Relaxed structures from a DFT study of ClF3 adsorbed on bare Si0.5Ge0.5(100), with buckled dimers (p(2×2))

They can include metastable forms and reference structures, such as a clean host or a free molecule. Learned potentials proposed many of the starting structures, and made any amorphous part.

A slab (ClF3Ge28H16Si28), relaxed in r2SCAN+rVV10 with the first 32 atoms held:
76
Lattice="11.0667 0 0 0 11.0667 0 0 0 31" pbc="T T F"
H 3.598 0.842 5.015
H 9.121 0.841 5.006
H 4.704 1.916 5.021
H 10.257 1.954 5.036
H 0.807 3.582 5.037
H 6.372 3.599 5.017
H 1.93 4.685 5.029
H 7.483 4.721 5.046
H 9.133 6.326 5.044
H 3.584 6.371 5
H 4.724 7.489 5.036
H 10.237 7.505 5.044
H 0.831 9.102 5.049
H 6.342 9.119 5.042
H 1.928 10.234 5.017
H 7.467 10.225 5.018
Ge 2.767 0 5.959
Ge 8.3 0 5.959
Si 0 2.767 5.959
Ge 5.533 2.767 5.959
Ge 2.767 5.533 5.959
Si 8.3 5.533 5.959
Si 0 8.3 5.959
Si 5.533 8.3 5.959
Si 1.383 1.383 7.343
Ge 6.917 1.383 7.343
Si 4.15 4.15 7.343
Ge 9.683 4.15 7.343
Si 1.383 6.917 7.343
Si 6.917 6.917 7.343
Ge 4.15 9.683 7.343
Ge 9.683 9.683 7.343
Si 2.716 2.818 8.675
Si 0.046 5.515 8.704
Ge 5.54 5.529 8.724
Ge 2.764 8.264 8.745
Si 8.249 8.307 8.683
Si 5.537 11.058 8.715
Ge 0.011 0.033 8.762
Ge 8.343 2.735 8.784
Ge 4.099 1.393 9.992
Ge 9.647 6.901 9.98
Si 1.37 4.145 10.142
Si 6.948 4.154 10.059
Si 1.407 9.684 10.065
Si 9.736 1.399 10.217
Ge 4.164 6.9 10.231
Ge 6.888 9.666 10.156
Ge 5.51 2.801 11.373
Si 8.281 5.54 11.372
Ge 0.007 8.284 11.376
Si 2.764 11.051 11.392
Si 0.058 2.751 11.574
Ge 2.732 5.488 11.646
Si 5.521 8.32 11.636
Ge 8.344 11.056 11.59
Ge 9.676 4.227 12.848
Si 6.954 6.85 12.838
Si 1.532 1.385 12.886
Ge 6.863 1.411 12.934
Si 9.759 9.635 12.908
Si 4.017 9.686 12.894
Ge 4.149 4.006 13.002
Ge 1.374 7.048 12.982
Si 0.763 10.396 13.638
Si 4.75 0.67 13.678
Ge 7.759 3.358 14.109
Si 5.997 5.085 14.087
Si 10.604 6.032 14.117
Ge 8.832 7.742 14.068
Ge 3.139 2.284 14.549
Ge 2.379 8.785 14.511
F 5.681 5.513 15.597
F 10.919 5.615 15.63
F 8.356 8.199 15.691
Cl 8.296 2.846 16.15

A slab (ClF3Ge28H16Si28), relaxed in r2SCAN+rVV10 with the first 32 atoms held:
76
Lattice="11.0667 0 0 0 11.0667 0 0 0 31" pbc="T T F"
H 3.598 0.842 5.015
H 9.121 0.841 5.006
H 4.704 1.916 5.021
H 10.257 1.954 5.036
H 0.807 3.582 5.037
H 6.372 3.599 5.017
H 1.93 4.685 5.029
H 7.483 4.721 5.046
H 9.133 6.326 5.044
H 3.584 6.371 5
H 4.724 7.489 5.036
H 10.237 7.505 5.044
H 0.831 9.102 5.049
H 6.342 9.119 5.042
H 1.928 10.234 5.017
H 7.467 10.225 5.018
Ge 2.767 0 5.959
Ge 8.3 0 5.959
Si 0 2.767 5.959
Ge 5.533 2.767 5.959
Ge 2.767 5.533 5.959
Si 8.3 5.533 5.959
Si 0 8.3 5.959
Si 5.533 8.3 5.959
Si 1.383 1.383 7.343
Ge 6.917 1.383 7.343
Si 4.15 4.15 7.343
Ge 9.683 4.15 7.343
Si 1.383 6.917 7.343
Si 6.917 6.917 7.343
Ge 4.15 9.683 7.343
Ge 9.683 9.683 7.343
Si 2.725 2.823 8.668
Si 0.058 5.525 8.704
Ge 5.534 5.511 8.747
Ge 2.777 8.26 8.73
Si 8.25 8.318 8.686
Si 5.566 11.026 8.693
Ge 0.006 0.04 8.751
Ge 8.275 2.757 8.835
Ge 4.073 1.31 9.91
Ge 9.598 6.852 9.966
Si 1.356 9.618 10.025
Si 1.425 4.194 10.14
Si 9.754 1.438 10.193
Si 6.813 4.111 10.206
Ge 4.23 6.964 10.223
Ge 6.938 9.709 10.182
Si 2.734 10.976 11.301
Si 8.222 5.544 11.4
Ge 10.994 8.274 11.372
Ge 5.301 2.592 11.55
Si 0.039 2.868 11.514
Ge 8.44 0.029 11.614
Ge 2.781 5.604 11.635
Si 5.612 8.336 11.661
Si 1.534 1.464 12.694
Si 4.115 9.792 12.807
Ge 9.675 4.307 12.863
Si 7.161 7.008 12.903
Si 9.801 9.645 12.936
Ge 7.191 1.636 12.975
Ge 1.511 7.194 13.006
Ge 3.589 2.409 13.541
Si 5.177 0.644 13.617
Ge 4.043 4.765 13.6
Si 10.467 6.427 13.622
Si 0.822 10.505 13.57
Si 6.354 5.218 14.209
Ge 8.031 3.378 14.545
Ge 8.808 7.999 14.487
Ge 2.482 8.968 14.496
F 3.111 5.538 14.913
F 6.109 5.757 15.738
Cl 5.511 8.156 16.09
F 5.22 9.781 16.235

A slab (Ge28H16Si28), relaxed in r2SCAN+rVV10 with the first 32 atoms held:
72
Lattice="11.0667 0 0 0 11.0667 0 0 0 27" pbc="T T F"
H 3.598 0.842 5.015
H 9.121 0.841 5.006
H 4.704 1.916 5.021
H 10.257 1.954 5.036
H 0.807 3.582 5.037
H 6.372 3.599 5.017
H 1.93 4.685 5.029
H 7.483 4.721 5.046
H 9.133 6.326 5.044
H 3.584 6.371 5
H 4.724 7.489 5.036
H 10.237 7.505 5.044
H 0.831 9.102 5.049
H 6.342 9.119 5.042
H 1.928 10.234 5.017
H 7.467 10.225 5.018
Ge 2.767 0 5.959
Ge 8.3 0 5.959
Si 0 2.767 5.959
Ge 5.533 2.767 5.959
Ge 2.767 5.533 5.959
Si 8.3 5.533 5.959
Si 0 8.3 5.959
Si 5.533 8.3 5.959
Si 1.383 1.383 7.343
Ge 6.917 1.383 7.343
Si 4.15 4.15 7.343
Ge 9.683 4.15 7.343
Si 1.383 6.917 7.343
Si 6.917 6.917 7.343
Ge 4.15 9.683 7.343
Ge 9.683 9.683 7.343
Si 2.735 2.804 8.673
Si 0.052 5.52 8.702
Ge 5.522 5.547 8.722
Ge 2.764 8.268 8.742
Si 8.248 8.312 8.687
Si 5.559 11.034 8.712
Ge 11.062 0.039 8.765
Ge 8.321 2.744 8.793
Ge 4.122 1.363 9.975
Ge 9.655 6.908 9.977
Si 1.383 4.138 10.125
Si 6.927 4.187 10.061
Si 1.407 9.692 10.051
Si 9.7 1.389 10.23
Ge 6.894 9.653 10.192
Ge 4.177 6.938 10.25
Ge 5.537 2.769 11.378
Si 8.236 5.601 11.362
Ge 11.057 8.321 11.39
Si 2.813 11.007 11.355
Si 0.04 2.768 11.533
Ge 2.725 5.497 11.628
Si 5.538 8.313 11.71
Ge 8.348 11.044 11.656
Si 1.431 1.288 12.791
Ge 9.672 4.242 12.837
Si 7.006 6.859 12.917
Si 4.073 9.78 12.91
Ge 6.752 1.306 12.993
Ge 4.293 4.188 12.999
Ge 1.411 7.052 13.018
Si 9.672 9.529 12.992
Si 0.702 10.298 13.623
Ge 3.52 1.993 13.746
Ge 7.527 3.499 13.729
Si 10.327 6.361 13.684
Si 5.066 0.293 14.4
Si 6.01 5.225 14.355
Ge 8.63 7.884 14.483
Ge 2.422 8.817 14.474
